Relaxed point defects in MgIn2Te4 (I-4)

Each is one defect in a periodic cell, named by the atoms that it adds and removes. Nearby atoms may have rearranged, and its site needn't be the most stable one. Unless it was free, the lattice is the bulk crystal's, which may come from another functional.

Te in place of one Mg atom (In16Mg7Te33, charge +2), relaxed in r2SCAN+rVV10:
56
Lattice="-12.5606 0 0 0 -12.5606 0 -6.2803 -6.2803 12.4863" pbc="T T T"
Mg -6.287 -12.553 0.004
In -3.182 -9.37 0.046
Mg 0 -6.263 -0.001
In -9.39 -3.189 0.01
Te -12.528 -0.065 0.003
Te -4.556 -11.145 1.7
Te -8.001 -7.684 1.715
Te -1.72 -7.671 1.699
Te -4.572 -4.903 1.73
Te -10.872 -4.841 1.711
Te -8.019 -1.412 1.677
Te -10.758 -11.05 1.823
Te -1.935 -1.449 1.885
In -6.258 -9.396 3.117
In -6.304 -3.152 3.093
In -12.634 -9.355 3.206
In -12.564 -3.156 3.189
Te -10.857 -13.968 4.547
Te -4.537 -14.003 4.489
Te -7.973 -11.113 4.535
Te -10.822 -7.705 4.549
Te -8.016 -4.835 4.538
Te -14.3 -11.125 4.575
Te -4.55 -7.7 4.554
Te -14.281 -4.878 4.569
Mg -15.689 -15.691 6.237
Mg -9.421 -15.683 6.236
In -6.25 -12.564 6.227
Mg -9.415 -9.433 6.25
In -6.288 -6.266 6.206
In -12.564 -12.552 6.259
Mg -15.704 -9.4 6.271
In -12.54 -6.285 6.253
Te -13.968 -14.297 7.949
Te -11.15 -10.817 7.944
Te -7.665 -8.018 7.926
Te -4.886 -4.529 7.912
Te -7.701 -14.286 7.952
Te -4.862 -10.834 7.966
Te -13.938 -8.023 7.96
Te -11.136 -4.532 7.951
In -15.656 -6.219 9.231
In -15.686 -12.574 9.349
In -9.421 -12.531 9.337
In -9.449 -6.34 9.267
Te -17.353 -8.13 10.566
Te -7.696 -17.079 10.722
Te -14.001 -17.145 10.787
Te -17.428 -14.255 10.79
Te -11.117 -14.284 10.752
Te -13.971 -10.864 10.781
Te -7.717 -10.829 10.806
Te -11.131 -7.966 10.798
In -15.659 -15.633 12.441
Mg -12.549 -12.586 12.482
In -9.489 -9.474 12.483

Te in place of one Mg atom (In16Mg7Te33, charge +1, atomic moments summing to 0.6 μB), relaxed in r2SCAN+rVV10:
56
Lattice="-12.5606 0 0 0 -12.5606 0 -6.2803 -6.2803 12.4863" pbc="T T T"
Mg -6.248 -6.317 -0.001
Mg -0.027 -6.254 0.006
Te -12.181 -0.423 0.356
Te -8.046 -1.414 1.647
Te -4.565 -11.127 1.666
Te -7.988 -7.666 1.712
Te -1.767 -7.687 1.656
Te -4.582 -4.881 1.726
Te -10.886 -4.807 1.68
Te -10.677 -10.978 1.916
Te -1.96 -1.449 1.89
In -6.262 -9.403 3.106
In -6.322 -3.131 3.082
In -12.647 -9.334 3.161
In -12.616 -3.16 3.174
Te -10.889 -13.975 4.533
Te -4.551 -13.991 4.48
Te -7.952 -11.128 4.55
Te -10.839 -7.699 4.537
Te -8.031 -4.806 4.542
Te -14.309 -11.094 4.569
Te -4.572 -7.695 4.557
Te -14.29 -4.911 4.571
In -6.238 -12.566 6.247
In -12.582 -12.542 6.245
Mg -9.412 -9.424 6.221
In -6.316 -6.261 6.213
Mg -3.144 -3.142 6.205
Mg -9.437 -15.659 6.25
Mg -15.713 -9.384 6.277
In -12.527 -6.277 6.26
Te -13.99 -14.3 7.919
Te -11.145 -10.812 7.916
Te -7.71 -7.994 7.923
Te -11.144 -4.522 7.949
Te -4.897 -4.516 7.903
Te -7.7 -14.276 7.957
Te -4.854 -10.834 7.972
Te -13.941 -8.009 7.957
In -15.672 -6.211 9.232
In -9.424 -12.523 9.335
In -9.415 -6.255 9.335
In -15.691 -12.584 9.353
Te -17.326 -8.154 10.52
Te -11.12 -14.266 10.747
Te -7.649 -17.159 10.78
Te -14.028 -17.122 10.792
Te -17.45 -14.245 10.793
Te -13.936 -10.907 10.764
Te -7.734 -10.809 10.809
Te -11.149 -7.946 10.772
In -9.415 -15.72 12.426
In -15.661 -9.474 12.422
Mg -12.582 -18.825 12.48
In -15.689 -15.616 12.46
In -9.514 -9.438 12.472

Te in place of one In atom (In15Mg8Te33, charge +1), relaxed in r2SCAN+rVV10:
56
Lattice="-12.5606 0 0 0 -12.5606 0 -6.2803 -6.2803 12.4863" pbc="T T T"
Mg -12.534 -6.274 0.011
Mg -6.279 -6.243 0.002
Mg -6.286 -0.036 0.004
Te -10.764 -11.207 1.68
Te -4.579 -11.149 1.693
Te -7.99 -7.703 1.669
Te -4.546 -4.878 1.714
Te -10.828 -4.848 1.681
Te -7.994 -1.427 1.721
Te -1.73 -1.441 1.656
Te -1.728 -7.715 1.772
In -6.289 -9.418 3.112
In -12.567 -3.14 3.091
Te -12.521 -9.47 3.231
In -6.268 -3.155 3.192
Te -10.882 -13.991 4.548
Te -14.539 -11.36 4.507
Te -10.632 -7.436 4.516
Te -4.543 -13.954 4.577
Te -7.999 -11.101 4.565
Te -4.587 -7.719 4.558
Te -8.033 -4.874 4.575
Te -14.268 -4.829 4.552
In -12.65 -12.603 6.225
Mg -3.174 -9.458 6.236
Mg -9.399 -9.345 6.232
In -12.52 -6.227 6.236
Mg -15.683 -15.692 6.27
Mg -9.451 -15.69 6.261
In -6.283 -12.528 6.264
In -6.301 -6.305 6.267
Te -11.178 -10.822 7.84
Te -7.693 -14.289 7.928
Te -13.941 -8.028 7.868
Te -4.864 -4.561 7.925
Te -13.978 -14.31 8.009
Te -4.876 -10.818 7.983
Te -7.692 -8.011 8.004
Te -11.156 -4.522 7.992
In -9.442 -12.54 9.274
In -15.678 -6.299 9.287
In -15.715 -12.56 9.371
In -9.425 -6.262 9.369
Te -13.978 -17.169 10.779
Te -7.692 -17.106 10.797
Te -17.441 -14.284 10.796
Te -11.113 -14.22 10.807
Te -7.737 -10.902 10.803
Te -13.987 -10.844 10.775
Te -17.385 -7.965 10.783
Te -11.147 -7.99 10.768
In -15.662 -15.683 12.433
In -9.455 -15.73 12.468
In -15.682 -9.406 12.474
In -9.453 -9.438 12.458
Mg -6.306 -6.309 12.46

Mg in place of one Te atom (In16Mg9Te31, charge +2), relaxed in r2SCAN+rVV10:
56
Lattice="-12.5606 0 0 0 -12.5606 0 -6.2803 -6.2803 12.4863" pbc="T T T"
In -3.092 -9.358 0.015
In -9.982 -9.434 0.477
Te -7.8 -1.553 1.476
Te -4.6 -4.912 1.65
Te -4.541 -11.116 1.688
Te -8.066 -7.653 1.673
Te -1.619 -7.729 1.734
Te -10.861 -4.887 1.7
Te -1.819 -1.368 1.67
In -12.064 -9.401 2.692
In -12.704 -3.216 2.948
In -6.205 -9.259 2.95
In -6.199 -3.228 3.211
Mg -9.263 -12.68 3.269
Te -13.974 -10.948 4.282
Te -4.547 -13.945 4.505
Te -10.785 -7.593 4.521
Te -4.552 -7.648 4.517
Te -14.357 -4.825 4.502
Te -8.031 -4.816 4.56
Te -11.053 -14.164 4.682
Te -7.865 -10.85 4.713
Mg -15.558 -9.394 6.071
Mg -15.699 -15.663 6.244
In -12.611 -6.265 6.162
In -6.284 -6.267 6.23
In -6.209 -12.608 6.287
In -12.697 -12.405 6.256
Mg -9.398 -15.76 6.365
Mg -9.555 -9.244 6.355
Te -4.733 -10.818 7.813
Te -13.986 -14.243 7.935
Te -14.004 -7.94 7.919
Te -11.29 -4.517 7.944
Te -4.895 -4.5 7.906
Te -7.715 -14.237 7.964
Te -11.191 -10.794 7.964
Te -7.701 -7.948 7.98
In -15.722 -6.193 9.328
In -9.487 -6.198 9.275
In -15.74 -12.585 9.393
In -9.467 -12.522 9.36
Te -17.378 -8.074 10.647
Te -7.723 -17.075 10.726
Te -14 -10.841 10.744
Te -11.215 -7.868 10.737
Te -11.124 -14.291 10.777
Te -7.798 -10.751 10.763
Te -17.505 -14.214 10.855
Te -14.433 -16.998 11.11
Mg -6.718 -6.697 12.009
Mg -12.542 -18.592 12.351
Mg -12.624 -12.598 12.416
Mg -6.399 -12.479 12.444
In -15.792 -9.522 12.405
In -9.587 -9.387 12.443

Mg in place of one Te atom (In16Mg9Te31, charge +1, atomic moments summing to 0.6 μB), relaxed in r2SCAN+rVV10:
56
Lattice="-12.5606 0 0 0 -12.5606 0 -6.2803 -6.2803 12.4863" pbc="T T T"
In -3.095 -9.365 0.075
Mg -12.561 -6.367 0.067
In -9.621 -9.795 0.265
Te -8.084 -7.733 1.618
Te -8.011 -1.329 1.563
Te -4.579 -11.121 1.701
Te -10.838 -4.833 1.712
Te -4.688 -4.772 1.663
Te -1.761 -1.335 1.664
Te -1.434 -7.98 1.825
Mg -9.865 -11.901 2.732
In -12.144 -9.858 3.024
In -6.239 -9.266 3
In -12.622 -3.122 3.016
In -6.351 -3.077 3.171
Te -10.95 -13.94 4.547
Te -4.606 -13.925 4.516
Te -14.286 -11.125 4.533
Te -10.853 -7.7 4.492
Te -4.539 -7.656 4.528
Te -14.337 -4.78 4.467
Te -8.055 -4.821 4.522
Te -7.952 -10.893 4.627
In -12.615 -6.283 6.117
Mg -9.43 -15.669 6.237
Mg -3.146 -15.643 6.224
Mg -3.153 -9.422 6.212
In -6.287 -6.242 6.201
In -6.303 -12.572 6.261
In -12.685 -12.486 6.312
Mg -9.511 -9.258 6.33
Te -7.73 -14.27 7.941
Te -4.868 -10.852 7.941
Te -13.975 -7.991 7.881
Te -11.235 -4.521 7.854
Te -4.877 -4.51 7.894
Te -13.988 -14.3 7.987
Te -11.152 -10.821 7.963
Te -7.684 -7.943 7.965
In -15.634 -6.196 9.254
In -9.471 -6.201 9.266
In -15.77 -12.633 9.419
In -9.422 -12.528 9.382
Te -7.761 -17.034 10.712
Te -14.042 -10.827 10.745
Te -17.357 -7.923 10.703
Te -11.144 -7.932 10.726
Te -14.043 -17.04 10.772
Te -11.095 -14.237 10.848
Te -17.39 -14.36 10.928
Te -7.702 -10.878 10.874
Mg -6.56 -6.446 12.159
Mg -12.517 -18.711 12.363
In -15.769 -9.432 12.429
In -9.48 -9.388 12.446
Mg -12.65 -12.551 12.453

In in place of one Te atom (In17Mg8Te31, charge +1), relaxed in r2SCAN+rVV10:
56
Lattice="-12.5606 0 0 0 -12.5606 0 -6.2803 -6.2803 12.4863" pbc="T T T"
In -3.107 -9.366 0.012
In -3.209 -3.111 0.008
In -10.036 -9.286 0.478
Te -7.814 -1.608 1.589
Te -4.538 -11.125 1.696
Te -8.024 -7.644 1.691
Te -1.726 -7.611 1.693
Te -10.855 -4.914 1.691
Te -4.538 -4.949 1.661
Te -1.742 -1.429 1.773
In -10.114 -12.344 2.335
In -12.107 -9.201 2.649
In -6.29 -9.373 3.008
In -12.614 -3.248 3.098
In -6.179 -3.278 3.205
Te -13.891 -10.905 4.246
Te -4.549 -13.985 4.518
Te -8.066 -11.071 4.473
Te -4.59 -7.724 4.509
Te -10.758 -7.573 4.582
Te -14.31 -4.882 4.591
Te -7.994 -4.852 4.597
Te -10.893 -14.184 4.68
Mg -15.526 -9.413 6.051
In -6.318 -12.597 6.168
In -12.594 -12.462 6.169
Mg -15.696 -15.684 6.262
Mg -9.45 -9.351 6.256
In -12.564 -6.298 6.277
In -6.263 -6.314 6.254
Mg -9.357 -3.238 6.412
Te -4.775 -10.823 7.716
Te -13.962 -14.228 7.89
Te -11.157 -10.804 7.91
Te -4.883 -4.537 7.93
Te -7.686 -14.23 7.978
Te -14.022 -7.979 7.977
Te -7.669 -8.022 7.97
Te -11.198 -4.576 8.043
In -15.752 -12.563 9.307
In -9.458 -12.518 9.354
In -9.403 -6.297 9.375
In -15.738 -6.225 9.398
Te -14.003 -10.882 10.73
Te -7.774 -10.739 10.731
Te -11.123 -14.3 10.752
Te -17.514 -14.173 10.783
Te -17.415 -8.05 10.776
Te -11.182 -7.922 10.816
Te -7.658 -17.158 10.862
Te -14.474 -17.041 11.221
Mg -12.582 -18.692 12.448
Mg -12.588 -12.607 12.418
Mg -6.39 -12.452 12.419
In -15.722 -9.526 12.441
Mg -6.372 -6.483 12.435

In in place of one Te atom (In17Mg8Te31, charge +3), relaxed in r2SCAN+rVV10:
56
Lattice="-12.5606 0 0 0 -12.5606 0 -6.2803 -6.2803 12.4863" pbc="T T T"
Mg -6.268 -6.219 0.012
In -3.158 -3.155 0.002
Mg -6.179 -0.03 0.003
Te -1.766 -7.635 1.583
Te -7.949 -1.484 1.611
Te -4.525 -11.182 1.741
Te -8.032 -7.685 1.723
Te -10.803 -4.896 1.722
Te -4.574 -4.841 1.738
Te -1.734 -1.415 1.741
In -10.106 -11.99 2.43
In -6.237 -9.413 3.062
In -12.59 -3.209 3.064
In -6.288 -3.181 3.2
In -12.977 -9.017 3.52
Te -4.6 -13.971 4.541
Te -14.303 -11.182 4.527
Te -4.569 -7.71 4.518
Te -14.299 -4.855 4.542
Te -10.889 -14.062 4.59
Te -8.024 -11.033 4.565
Te -10.845 -7.661 4.563
Te -8.022 -4.894 4.552
Mg -3.158 -15.691 6.23
In -6.327 -12.615 6.248
Mg -3.2 -9.428 6.246
In -6.279 -6.307 6.239
In -12.557 -12.527 6.293
Mg -9.477 -9.377 6.323
In -12.583 -6.202 6.292
Mg -9.344 -3.181 6.293
Te -13.988 -14.285 7.925
Te -4.949 -10.809 7.907
Te -13.968 -8.034 7.91
Te -4.891 -4.544 7.916
Te -7.701 -14.285 7.999
Te -11.167 -10.823 7.984
Te -7.685 -8.014 7.96
Te -11.138 -4.511 7.969
In -15.718 -12.504 9.246
In -15.738 -6.305 9.239
In -9.408 -6.268 9.333
In -9.442 -12.556 9.39
Te -13.922 -17.277 10.724
Te -17.405 -14.281 10.711
Te -17.387 -8.014 10.75
Te -7.697 -17.096 10.793
Te -11.176 -14.256 10.81
Te -13.998 -10.859 10.751
Te -7.71 -10.855 10.806
Te -11.106 -7.997 10.761
In -15.299 -15.376 12.083
Mg -6.512 -6.514 12.276
In -15.733 -9.492 12.437
In -9.482 -15.737 12.467
Mg -18.77 -12.545 12.454

In in place of one Te atom (In17Mg8Te31, charge -1), loosely relaxed in r2SCAN+rVV10:
56
Lattice="-12.5606 0 0 0 -12.5606 0 -6.2803 -6.2803 12.4863" pbc="T T T"
Mg -12.562 -6.35 0.047
In -3.093 -9.365 0.056
In -9.394 -9.669 0.291
In -10.711 -11.854 1.635
Te -4.59 -11.098 1.696
Te -7.958 -7.601 1.673
Te -4.582 -4.898 1.703
Te -10.865 -4.807 1.697
Te -1.857 -1.452 1.743
Te -8.016 -1.373 1.651
Te -1.621 -7.784 1.801
In -12.315 -9.748 2.934
In -6.272 -9.301 3.072
In -12.589 -3.103 3.111
In -6.298 -3.146 3.081
Te -4.608 -13.992 4.532
Te -8.023 -11.025 4.497
Te -10.904 -7.713 4.528
Te -10.908 -13.914 4.562
Te -14.354 -11.068 4.599
Te -4.563 -7.692 4.618
Te -14.26 -4.791 4.604
Te -8.016 -4.808 4.555
Mg -9.42 -15.642 6.241
In -6.336 -12.54 6.184
Mg -9.462 -9.328 6.221
In -12.526 -6.291 6.239
Mg -3.157 -15.654 6.273
In -12.681 -12.479 6.254
Mg -15.706 -9.412 6.314
In -6.296 -6.242 6.258
Te -7.684 -14.266 7.944
Te -4.896 -10.885 7.94
Te -11.118 -10.82 7.917
Te -11.093 -4.539 7.94
Te -13.983 -14.273 7.971
Te -13.978 -7.96 7.964
Te -7.702 -7.989 7.955
Te -4.867 -4.525 7.96
In -9.393 -12.516 9.33
In -15.77 -12.627 9.408
In -15.623 -6.177 9.373
In -9.389 -6.25 9.376
Te -17.353 -8.047 10.613
Te -13.895 -17.043 10.73
Te -11.059 -14.25 10.772
Te -14.018 -10.858 10.77
Te -7.677 -10.862 10.826
Te -11.116 -7.975 10.797
Te -7.648 -17.189 10.916
Te -17.331 -14.343 10.951
Mg -12.559 -18.773 12.427
Mg -12.55 -12.569 12.43
In -15.727 -9.405 12.444
Mg -6.384 -6.654 12.406
In -9.455 -9.473 12.483

In in place of one Te atom (In17Mg8Te31, charge +2, atomic moments summing to 0.6 μB), relaxed in r2SCAN+rVV10:
56
Lattice="-12.5606 0 0 0 -12.5606 0 -6.2803 -6.2803 12.4863" pbc="T T T"
In -3.145 -9.366 0.04
Mg -0.03 -6.298 0.045
Mg -6.205 -0.023 0.035
Te -4.541 -11.14 1.726
Te -8.042 -7.663 1.729
Te -10.84 -4.879 1.724
Te -4.534 -4.899 1.72
Te -7.945 -1.482 1.673
Te -1.765 -1.408 1.734
Te -1.62 -7.795 1.767
In -10.121 -11.871 2.48
In -12.387 -9.627 3.053
In -6.234 -9.382 3.073
In -12.599 -3.174 3.078
In -6.25 -3.216 3.181
Te -4.589 -13.977 4.533
Te -14.307 -11.15 4.539
Te -10.861 -7.705 4.542
Te -4.582 -7.674 4.538
Te -8.036 -4.871 4.55
Te -14.307 -4.827 4.542
Te -10.924 -13.993 4.591
Te -8.021 -10.988 4.592
Mg -3.142 -15.673 6.247
In -6.316 -12.613 6.234
Mg -3.139 -9.405 6.204
In -12.589 -6.289 6.208
In -12.651 -12.497 6.295
Mg -9.496 -9.308 6.332
In -6.315 -6.29 6.251
Mg -9.388 -3.153 6.27
Te -4.929 -10.794 7.875
Te -13.981 -8.018 7.932
Te -11.19 -4.533 7.912
Te -4.9 -4.522 7.916
Te -13.993 -14.287 7.981
Te -7.72 -14.274 7.974
Te -11.174 -10.819 7.968
Te -7.696 -7.989 8.002
In -15.746 -6.282 9.238
In -15.747 -12.499 9.266
In -9.458 -6.238 9.329
In -9.456 -12.537 9.375
Te -17.443 -14.256 10.746
Te -13.945 -17.257 10.753
Te -7.738 -17.075 10.783
Te -11.152 -14.262 10.813
Te -7.707 -10.866 10.807
Te -14.023 -10.85 10.771
Te -17.378 -7.993 10.769
Te -11.133 -7.983 10.78
In -15.347 -15.375 12.118
Mg -6.581 -6.52 12.236
Mg -12.553 -12.51 12.48
In -15.732 -9.465 12.479
In -9.448 -9.444 12.478

In in place of one Mg atom (In17Mg7Te32, charge -1), relaxed in r2SCAN+rVV10:
56
Lattice="-12.5606 0 0 0 -12.5606 0 -6.2803 -6.2803 12.4863" pbc="T T T"
In -9.48 -9.353 0.034
Mg -6.264 -6.384 0.01
In -3.256 -3.15 0.055
In -12.311 -0.558 0.238
Te -10.885 -4.743 1.62
Te -8.05 -1.407 1.623
Te -4.581 -11.109 1.683
Te -7.998 -7.675 1.721
Te -1.741 -7.66 1.664
Te -4.621 -4.943 1.715
Te -10.8 -11.006 1.823
Te -2.076 -1.477 1.953
In -6.324 -3.144 3.039
In -6.33 -9.447 3.143
In -12.571 -9.32 3.129
In -12.679 -3.139 3.102
Te -4.555 -14.02 4.428
Te -10.922 -13.989 4.508
Te -10.787 -7.678 4.526
Te -7.961 -11.19 4.598
Te -14.298 -11.027 4.566
Te -4.612 -7.712 4.563
Te -14.228 -4.924 4.607
Te -8.041 -4.769 4.56
In -12.592 -12.525 6.214
Mg -9.401 -9.436 6.198
In -6.316 -6.231 6.222
Mg -3.143 -3.139 6.157
Mg -9.452 -15.614 6.265
In -6.175 -12.652 6.294
Mg -15.704 -9.341 6.308
In -12.414 -6.255 6.286
Te -14.011 -14.273 7.891
Te -11.148 -10.812 7.906
Te -13.897 -7.96 7.926
Te -7.723 -7.975 7.912
Te -4.87 -4.497 7.891
Te -7.754 -14.299 8.016
Te -4.859 -10.795 7.967
Te -11.084 -4.493 8.013
In -15.638 -6.205 9.239
In -15.689 -12.527 9.338
In -9.439 -12.522 9.348
In -9.361 -6.236 9.415
Te -17.24 -8.194 10.331
Te -14.044 -17.076 10.819
Te -11.079 -14.291 10.792
Te -17.43 -14.209 10.779
Te -13.902 -10.938 10.794
Te -7.771 -10.78 10.821
Te -11.151 -7.942 10.789
Te -7.566 -17.327 10.976
In -15.68 -9.395 12.326
Mg -12.584 -18.797 12.476
In -9.337 -15.752 12.454
Mg -6.305 -12.508 12.466

In in place of one Mg atom (In33Mg15Te64, charge +1), relaxed in r2SCAN+rVV10:
112
Lattice="0 -12.5606 -12.4863 -12.5606 0 -12.4863 12.5606 0 -12.4863" pbc="T T T"
Te -1.721 -11.139 -32.895
In 0.004 -12.559 -31.196
Mg -3.144 -9.418 -31.199
Mg 3.139 -9.42 -31.195
Te -4.864 -10.84 -29.508
Te 1.417 -10.83 -29.499
Te -1.41 -8.007 -29.511
Te -7.706 -10.864 -26.668
Te -1.423 -10.856 -26.667
Te 4.855 -10.853 -26.671
Te -4.851 -7.983 -26.661
Te 1.429 -7.986 -26.661
Te -1.413 -4.585 -26.675
Mg 6.269 -12.556 -24.966
In -3.134 -9.423 -24.977
In 3.142 -9.427 -24.974
Mg -6.277 -6.279 -24.962
Mg -0.004 -6.294 -24.963
Mg 6.279 -6.283 -24.963
In 9.388 -9.395 -24.943
In 3.179 -3.166 -24.941
Te -10.828 -11.132 -23.264
Te -4.553 -11.145 -23.273
Te 1.726 -11.146 -23.271
Te 8.005 -11.149 -23.272
Te -8.012 -7.694 -23.262
Te -1.728 -7.696 -23.265
Te 4.56 -7.7 -23.268
Te -4.541 -4.859 -23.265
Te 1.721 -4.869 -23.273
Te -1.736 -1.424 -23.25
In -6.267 -9.417 -21.87
In 0.002 -9.423 -21.871
In 6.277 -9.421 -21.853
In 12.529 -9.405 -21.814
In 0.038 -3.158 -21.82
Te -7.989 -11.105 -20.42
Te -1.715 -11.122 -20.43
Te 4.562 -11.131 -20.424
Te -10.838 -7.719 -20.424
Te -4.565 -7.708 -20.43
Te 1.712 -7.72 -20.423
Te 7.994 -7.72 -20.421
Te -7.991 -4.851 -20.426
Te -1.719 -4.839 -20.424
Te 4.568 -4.842 -20.417
Te -4.569 -1.454 -20.423
Te 1.722 -1.422 -20.413
In 6.283 -12.554 -18.736
Mg -3.141 -9.418 -18.737
Mg 3.144 -9.42 -18.724
In -6.277 -6.281 -18.734
In 0.012 -6.277 -18.732
In 6.283 -6.281 -18.731
In 12.555 -6.282 -18.73
Mg -3.139 -3.142 -18.71
Mg 3.143 -3.144 -18.714
Mg 9.419 -3.142 -18.726
Te -4.864 -10.824 -17.03
Te 1.403 -10.833 -17.033
Te -7.69 -8.004 -17.029
Te -1.432 -7.997 -17.034
Te 4.863 -8.003 -17.029
Te -11.125 -4.559 -17.029
Te -4.87 -4.555 -17.024
Te 1.411 -4.55 -17.018
Te 7.7 -4.554 -17.026
Te -7.692 -1.737 -17.031
Te -1.415 -1.725 -17.023
Te 4.863 -1.718 -17.029
In 3.164 -12.533 -15.669
In -9.416 -6.294 -15.616
In -3.142 -6.269 -15.616
In 3.145 -6.275 -15.626
In 9.418 -6.288 -15.627
In -3.136 -0.001 -15.612
In 3.139 -0.001 -15.612
Te -1.439 -10.84 -14.195
Te -4.856 -7.991 -14.188
Te 1.416 -7.978 -14.184
Te -7.703 -4.572 -14.19
Te -1.425 -4.577 -14.179
Te 4.855 -4.579 -14.177
Te -11.114 -1.724 -14.197
Te -4.852 -1.708 -14.181
Te 1.426 -1.704 -14.177
Te 7.711 -1.693 -14.177
In 3.163 -9.384 -12.525
Mg 0.005 -6.269 -12.475
In 9.408 -3.174 -12.526
In -3.136 -3.136 -12.489
In 3.137 -3.141 -12.491
In -12.56 -0.004 -12.487
Mg -6.268 -0.004 -12.48
Mg 0 0 -12.478
Te -1.713 -7.696 -10.779
Te -4.562 -4.858 -10.791
Te 1.73 -4.864 -10.781
Te -7.999 -1.408 -10.778
Te -1.725 -1.412 -10.782
Te 4.556 -1.416 -10.786
In -6.274 -3.143 -9.365
In 0 -3.139 -9.384
In 6.272 -3.144 -9.384
Te -1.708 -4.842 -7.934
Te -4.559 -1.43 -7.943
Te 1.719 -1.439 -7.949
Mg 3.143 -3.142 -6.25
In -6.279 -0.009 -6.252
In 0.004 -0.001 -6.272
Te -1.398 -1.727 -4.551
In -3.157 -0.03 -3.183

Mg in place of one In atom (In31Mg17Te64, charge -1), relaxed in r2SCAN+rVV10:
112
Lattice="0 -12.5606 -12.4863 -12.5606 0 -12.4863 12.5606 0 -12.4863" pbc="T T T"
Te -1.712 -11.108 -32.929
In -6.266 -12.558 -31.222
In -0.053 -12.529 -31.248
Mg -3.116 -9.462 -31.226
Te -4.865 -10.836 -29.503
Te 1.415 -10.84 -29.528
Te -1.416 -7.997 -29.535
In 3.13 -12.553 -28.126
Te -7.707 -10.851 -26.674
Te -1.427 -10.859 -26.668
Te 4.845 -10.863 -26.667
Te -4.845 -7.976 -26.667
Te 1.428 -7.978 -26.667
Te -1.431 -4.584 -26.668
Mg -6.297 -12.556 -24.962
Mg 6.284 -12.559 -24.972
In -9.454 -9.469 -24.95
In -3.143 -9.427 -24.978
In 3.144 -9.411 -24.979
Mg 0.003 -6.277 -24.967
Mg 6.292 -6.284 -24.959
Mg -12.522 -12.531 -24.943
Te -10.857 -11.131 -23.253
Te -4.564 -11.142 -23.27
Te 1.72 -11.139 -23.28
Te 7.999 -11.132 -23.298
Te -8.005 -7.702 -23.292
Te -1.724 -7.697 -23.274
Te 4.557 -7.694 -23.263
Te -4.566 -4.854 -23.286
Te 1.719 -4.855 -23.275
Te -1.722 -1.409 -23.279
In -6.297 -9.417 -21.868
In 0 -9.419 -21.864
In 6.296 -9.421 -21.867
In 0.001 -3.125 -21.864
Te -8.001 -11.11 -20.408
Te -1.71 -11.118 -20.414
Te 4.575 -11.118 -20.422
Te -10.841 -7.724 -20.443
Te -4.576 -7.721 -20.424
Te 1.711 -7.721 -20.414
Te 8 -7.724 -20.413
Te -8.002 -4.85 -20.437
Te -1.712 -4.835 -20.423
Te 4.572 -4.833 -20.412
Te -4.557 -1.426 -20.438
Te 1.701 -1.439 -20.404
In -12.506 -6.307 -18.762
In -6.287 -12.554 -18.734
Mg -9.448 -9.374 -18.736
Mg -3.148 -9.415 -18.719
Mg 3.143 -9.426 -18.716
In -6.293 -6.28 -18.736
In -0.005 -6.275 -18.729
In 6.287 -6.285 -18.734
Mg -9.424 -3.152 -18.724
Mg -3.139 -3.126 -18.723
Mg 3.135 -3.133 -18.717
Mg 9.42 -3.144 -18.717
Te -4.864 -10.838 -17.024
Te 1.414 -10.833 -17.021
Te -7.696 -7.999 -17.019
Te -1.421 -8.001 -17.03
Te 4.861 -8 -17.028
Te -11.146 -4.555 -17.02
Te -4.867 -4.551 -17.039
Te 1.418 -4.558 -17.022
Te 7.691 -4.554 -17.02
Te -7.698 -1.722 -17.043
Te -1.416 -1.722 -17.023
Te 4.867 -1.723 -17.024
In -3.132 -12.55 -15.608
In -9.416 -6.268 -15.621
In -3.149 -6.276 -15.617
In 3.132 -6.29 -15.608
In 9.431 -6.288 -15.64
In -3.144 -0.007 -15.623
Te -1.43 -10.862 -14.168
Te -4.85 -7.985 -14.181
Te 1.432 -7.978 -14.166
Te -7.702 -4.576 -14.164
Te -1.426 -4.576 -14.187
Te 4.852 -4.575 -14.186
Te -11.135 -1.699 -14.184
Te -4.857 -1.699 -14.165
Te 1.429 -1.694 -14.181
Te 7.709 -1.704 -14.185
In -3.102 -9.37 -12.463
Mg -0.043 -6.307 -12.459
Mg 6.274 -6.283 -12.485
In -3.139 -3.151 -12.488
In -9.42 -3.124 -12.487
In 3.133 -3.145 -12.494
In 9.428 -3.133 -12.492
Mg -0.007 -0.003 -12.48
Te -1.706 -7.703 -10.763
Te -4.552 -4.866 -10.775
Te 1.718 -4.867 -10.8
Te -8.012 -1.407 -10.769
Te -1.725 -1.419 -10.782
Te 4.561 -1.42 -10.795
Mg 0.003 -9.415 -9.363
In -0.002 -3.153 -9.379
In -6.28 -3.138 -9.394
In 6.28 -3.137 -9.363
Te -1.701 -4.837 -7.915
Te -4.572 -1.442 -7.928
Te 1.712 -1.443 -7.939
In 0.008 -0.002 -6.243
Te -1.421 -1.717 -4.542
In 3.147 0 -3.13
